Relaxed point defects in CdBeCuAlTe4 (I-4)

Each is one defect in a periodic cell, named by the atoms that it adds and removes. Nearby atoms may have rearranged, and its site needn't be the most stable one. Unless it was free, the lattice is the bulk crystal's, which may come from another functional.

One interstitial H atom (Al6Be6Cd6Cu6HTe24, charge +1), loosely relaxed in r2SCAN+rVV10:
49
Lattice="3.0407 -9.1221 -5.9247 3.0407 9.1221 -5.9247 9.1221 -3.0407 5.9247" pbc="T T T"
Cu 6.091 -3.053 -8.857
Al 9.208 -0.111 -8.765
Cu 5.785 3.26 -8.585
Te 4.736 -4.696 -7.409
Te 7.421 -1.419 -7.383
Te 4.703 1.335 -7.369
Be 6.171 -6.037 -5.982
Cd 9.14 -3.057 -5.879
Cd 3.066 -3.027 -5.906
Be 6.097 -0.018 -5.876
Be 12.142 -0.014 -5.895
Cd 3.026 3.042 -5.873
Be 6.053 6.085 -5.887
Cd 9.134 3.015 -5.847
Te 4.873 -7.633 -4.584
Te 7.478 -4.75 -4.385
Te 13.529 -4.773 -4.361
Te 4.693 -1.35 -4.383
Te 10.769 -1.347 -4.384
Te 7.476 1.33 -4.383
Te 4.693 4.729 -4.393
H 4.106 -6.515 -3.444
Al 6.094 -3.039 -2.953
Cu 9.136 -6.098 -2.945
Al 12.129 -3.062 -2.941
Cu 3.037 0 -2.94
Cu 9.119 -0.011 -2.922
Al 6.109 3.051 -2.949
Al 12.144 3.053 -2.922
Cu 9.13 6.064 -2.932
Te 10.445 -10.49 -1.497
Te 7.785 -7.718 -1.468
Te 10.457 -4.454 -1.474
Te 7.778 -1.666 -1.481
Te 1.693 -1.637 -1.473
Te 4.421 1.638 -1.51
Te 10.469 1.639 -1.476
Te 7.786 4.431 -1.473
Te 4.423 -4.419 -1.435
Be 9.119 -3.056 0.018
Cd 6.1 -0.006 0.022
Be 9.115 3.02 0.02
Cd 12.012 5.998 -0.048
Te 10.481 -7.736 1.498
Te 7.734 -4.384 1.535
Te 4.454 -1.719 1.52
Te 10.508 -1.713 1.529
Te 7.735 1.68 1.528
Al 9.132 -0.01 2.974

One interstitial H atom (Al6Be6Cd6Cu6HTe24, charge -1), loosely relaxed in r2SCAN+rVV10:
49
Lattice="3.0407 -9.1221 -5.9247 3.0407 9.1221 -5.9247 9.1221 -3.0407 5.9247" pbc="T T T"
Cu 6.201 -2.905 -8.919
Te 4.826 -4.46 -7.408
Te 7.53 -1.338 -7.389
Te 4.779 1.421 -7.405
Be 5.343 -6.671 -6.64
Cd 3.034 -2.975 -5.861
Be 6.141 0.029 -5.914
Cd 3.07 3.077 -5.928
Cd 9.102 -3.069 -5.774
Cd 15.15 -3.035 -5.849
Te 4.661 -7.408 -4.394
Te 7.485 -4.798 -4.4
Te 13.52 -4.732 -4.374
Te 4.825 -1.39 -4.429
Te 10.79 -1.31 -4.373
Te 7.503 1.396 -4.385
Te 4.723 4.772 -4.433
Cu 3.134 -0.09 -3.052
Al 6.127 -9.063 -2.962
Cu 9.216 -6.065 -2.992
Al 6.244 -3.072 -2.966
Cu 3.058 -6.017 -2.924
Al 12.183 -3.003 -2.917
Cu 9.143 0.038 -2.912
Al 6.079 3.078 -2.935
Cu 9.1 6.088 -2.914
Te 4.418 1.589 -1.564
Te 7.809 -7.669 -1.49
Te 4.434 -4.359 -1.506
Te 10.483 -4.391 -1.476
Te 1.708 -1.591 -1.49
Te 10.487 1.7 -1.469
H 1.326 1.797 -1.537
Te 10.425 -10.492 -1.447
Te 7.782 -1.581 -1.444
Te 7.763 4.439 -1.436
Be 9.107 -9.082 0.026
Cd 6.096 -6.03 0.014
Be 3.069 -2.991 -0.01
Be 9.141 -2.991 0.005
Cd 6.127 0.101 0.11
Be 9.077 2.997 0.081
Te 10.517 -7.735 1.539
Te 7.744 -4.334 1.532
Te 4.454 -1.659 1.519
Te 10.619 -1.723 1.458
Te 7.871 1.577 1.649
Al 9.133 -6.029 2.995
Al 9.439 -0.197 3.272

One interstitial H atom (Al12Be12Cd12Cu12HTe48, atomic moments summing to 0.6 μB), relaxed in r2SCAN+rVV10:
97
Lattice="-9.1221 -9.1221 -5.9247 9.1221 -9.1221 -5.9247 6.0814 -6.0814 11.8494" pbc="T T T"
Cd -0.029 -18.153 -11.784
Te 1.828 -16.574 -10.381
H -1.037 -16.498 -10.129
Cu -0.23 -15.508 -9.187
Te 1.257 -13.643 -7.571
Cd 3.009 -15.176 -5.997
Be 0.02 -12.196 -5.991
Be 0.034 -18.255 -5.894
Cd -3.075 -15.148 -5.895
Be 6.084 -12.15 -5.934
Be -6.082 -12.136 -5.934
Te 4.676 -13.505 -4.46
Te 1.402 -10.833 -4.469
Te 4.708 -19.575 -4.425
Te 1.417 -16.882 -4.428
Te -1.357 -13.497 -4.432
Te -4.648 -10.835 -4.428
Te 7.477 -10.815 -4.42
Te -1.367 -7.417 -4.425
Te 4.718 -7.4 -4.428
Cu 3.056 -18.231 -2.972
Al 0.017 -15.2 -2.968
Al 6.08 -15.186 -2.99
Cu -3.003 -12.174 -2.963
Cu 9.141 -12.156 -2.978
Cu 3.051 -12.148 -2.987
Al 0.02 -9.136 -2.991
Al 6.111 -9.096 -2.973
Cu -3.01 -6.068 -2.965
Cu 3.049 -6.077 -2.983
Al -5.999 -9.147 -2.943
Te 1.684 -19.871 -1.532
Te 4.395 -16.574 -1.518
Te -4.375 -13.803 -1.511
Te 1.711 -13.797 -1.522
Te 7.782 -13.805 -1.529
Te -1.673 -10.505 -1.511
Te 4.391 -10.494 -1.536
Te 10.485 -10.495 -1.521
Te -4.344 -7.716 -1.496
Te 1.705 -7.732 -1.53
Te -1.675 -4.41 -1.508
Te 4.378 -4.404 -1.523
Te 7.736 -7.754 -1.394
Be 3.03 -21.249 -0.032
Cd 0.003 -18.229 -0.006
Cd 6.123 -18.199 -0.029
Be -3.03 -15.186 0.002
Be 3.05 -15.182 -0.008
Be 9.129 -15.19 -0.011
Cd 0.018 -12.158 -0.003
Cd -6.069 -12.146 -0.005
Cd 6.086 -12.144 -0.041
Be -3.008 -9.109 0.007
Be 3.05 -9.115 -0.018
Cd 0.013 -6.081 -0.018
Te 4.386 -19.837 1.442
Te 1.639 -16.511 1.493
Te 7.754 -16.531 1.507
Te -1.639 -13.842 1.503
Te 4.458 -13.845 1.484
Te 10.518 -13.844 1.489
Te 1.668 -10.458 1.494
Te 7.738 -10.473 1.497
Te -1.626 -7.766 1.508
Te 4.43 -7.769 1.503
Te 1.662 -4.38 1.489
Al 3.078 -12.146 2.94
Cu 6.104 -9.107 2.945
Al 9.107 -18.269 2.952
Al 3.022 -18.188 2.963
Cu -0.003 -15.19 2.976
Cu 6.097 -15.186 2.953
Cu 12.152 -15.198 2.952
Al -3.032 -12.153 2.958
Al 9.122 -12.163 2.954
Cu 0.021 -9.117 2.962
Al 3.046 -6.069 2.958
Te 10.806 -16.863 4.403
Te 4.746 -16.837 4.408
Te 1.389 -13.539 4.392
Te 7.442 -13.547 4.427
Te 13.499 -13.53 4.4
Te -1.324 -10.771 4.417
Te 4.763 -10.757 4.408
Te 1.357 -7.459 4.418
Te 7.434 -7.453 4.412
Te -1.362 -16.804 4.453
Cd 3.058 -15.188 5.927
Cd 9.152 -15.189 5.929
Be 0.091 -12.125 5.895
Be 6.098 -12.144 5.924
Cd 3.08 -9.09 5.91
Te 1.443 -10.787 7.419
Te 7.48 -10.794 7.433
Te 4.709 -7.404 7.436
Al 6.105 -9.09 8.901
